Relaxed crystal structures

CaGd2Al2O7 (I4/mmm), relaxed in r2SCAN:
{"group": "I4/mmm", "cell": {"a": 3.664, "c": 19.719}, "sites": [["Ca", "2a", 0, 0, 0], ["Gd", "4e", 0, 0, 0.1809], ["Al", "4e", 0, 0, 0.4073], ["O", "2b", 0, 0, 0.5], ["O", "4e", 0, 0, 0.2966], ["O", "8g", 0, 0.5, 0.1021]]}

GdRuAl (Cmcm), relaxed in r2SCAN:
{"group": "Cmcm", "cell": {"a": 5.582, "b": 9.139, "c": 8.754}, "sites": [["Gd", "8f", 0, 0.3362, 0.068], ["Al", "4a", 0, 0, 0], ["Al", "4c", 0, 0.8209, 0.25], ["Ru", "8g", 0.2475, 0.0784, 0.25]]}

Mo2ReAlB2 (I-4m2), relaxed in r2SCAN:
{"group": "I-4m2", "cell": {"a": 3.09, "c": 29.151}, "sites": [["Re", "4f", 0, 0.5, 0.0258], ["Al", "4f", 0, 0.5, 0.922], ["Mo", "4f", 0, 0.5, 0.1363], ["B", "4f", 0, 0.5, 0.8411], ["B", "4e", 0, 0, 0.1938], ["Mo", "4e", 0, 0, 0.2798]]}

Re3BeAlSi4 (I4mm), relaxed in r2SCAN:
{"group": "I4mm", "cell": {"a": 3.127, "c": 23.36}, "sites": [["Re", "2a", 0, 0, 0], ["Be", "2a", 0, 0, 0.5549], ["Si", "2a", 0, 0, 0.1059], ["Re", "2a", 0, 0, 0.666], ["Si", "2a", 0, 0, 0.2196], ["Al", "2a", 0, 0, 0.7797], ["Re", "2a", 0, 0, 0.3399], ["Si", "2a", 0, 0, 0.8919], ["Si", "2a", 0, 0, 0.4516]]}

Re3AlSi3B2 (Amm2), relaxed in r2SCAN:
{"group": "Amm2", "cell": {"a": 3.134, "b": 3.116, "c": 21.438}, "sites": [["Re", "2a", 0, 0, 0], ["B", "2b", 0.5, 0, 0.5505], ["B", "2b", 0.5, 0, 0.0905], ["Re", "2a", 0, 0, 0.6338], ["Al", "2b", 0.5, 0, 0.198], ["Si", "2a", 0, 0, 0.7585], ["Re", "2b", 0.5, 0, 0.3231], ["Si", "2a", 0, 0, 0.8832], ["Si", "2b", 0.5, 0, 0.4433]]}

Mo2ReAlSi3B2 (Amm2), relaxed in r2SCAN:
{"group": "Amm2", "cell": {"a": 3.155, "b": 3.167, "c": 21.23}, "sites": [["Mo", "2a", 0, 0, 0], ["B", "2b", 0.5, 0, 0.5447], ["B", "2b", 0.5, 0, 0.0859], ["Mo", "2a", 0, 0, 0.6253], ["Al", "2b", 0.5, 0, 0.1926], ["Si", "2a", 0, 0, 0.7541], ["Re", "2b", 0.5, 0, 0.3188], ["Si", "2a", 0, 0, 0.8792], ["Si", "2b", 0.5, 0, 0.44]]}

Re3Be2Al (P4/mmm), relaxed in r2SCAN:
{"group": "P4/mmm", "cell": {"a": 2.967, "c": 8.419}, "sites": [["Al", "1a", 0, 0, 0], ["Re", "2h", 0.5, 0.5, 0.2009], ["Be", "2g", 0, 0, 0.353], ["Re", "1d", 0.5, 0.5, 0.5]]}

Re3BeAlSi4 (I4mm), relaxed in HSE06:
{"group": "I4mm", "cell": {"a": 3.12, "c": 23.329}, "sites": [["Re", "2a", 0, 0, 0], ["Be", "2a", 0, 0, 0.5548], ["Si", "2a", 0, 0, 0.106], ["Re", "2a", 0, 0, 0.6662], ["Si", "2a", 0, 0, 0.2195], ["Al", "2a", 0, 0, 0.7799], ["Re", "2a", 0, 0, 0.34], ["Si", "2a", 0, 0, 0.8919], ["Si", "2a", 0, 0, 0.4519]]}

Re3BeAlSi4 (P4/nmm), relaxed in r2SCAN:
{"group": "P4/nmm", "origin": 2, "cell": {"a": 3.125, "c": 23.426}, "sites": [["Si", "2c", 0.25, 0.25, 0.9698], ["Re", "2c", 0.25, 0.25, 0.0799], ["Be", "2c", 0.25, 0.25, 0.8668], ["Si", "2c", 0.25, 0.25, 0.184], ["Re", "2c", 0.25, 0.25, 0.7539], ["Si", "2c", 0.25, 0.25, 0.2976], ["Si", "2c", 0.25, 0.25, 0.6439], ["Re", "2c", 0.25, 0.25, 0.4067], ["Al", "2c", 0.25, 0.25, 0.5315]]}

Re3BeAlSi4 (Cm), relaxed in r2SCAN:
{"group": "Im", "cell": {"a": 9.35, "b": 3.128, "c": 7.796, "beta": 90.38}, "sites": [["Re", "2a", 0, 0, 0.995], ["Re", "2a", 0.3236, 0, 0.022], ["Re", "2a", 0.662, 0, 0.0085], ["Al", "2a", -0.021, 0, 0.3325], ["Si", "2a", 0.3268, 0, 0.3497], ["Si", "2a", 0.6758, 0, 0.3343], ["Si", "2a", -0.0013, 0, 0.671], ["Be", "2a", 0.3265, 0, 0.6576], ["Si", "2a", 0.6544, 0, 0.6742]]}
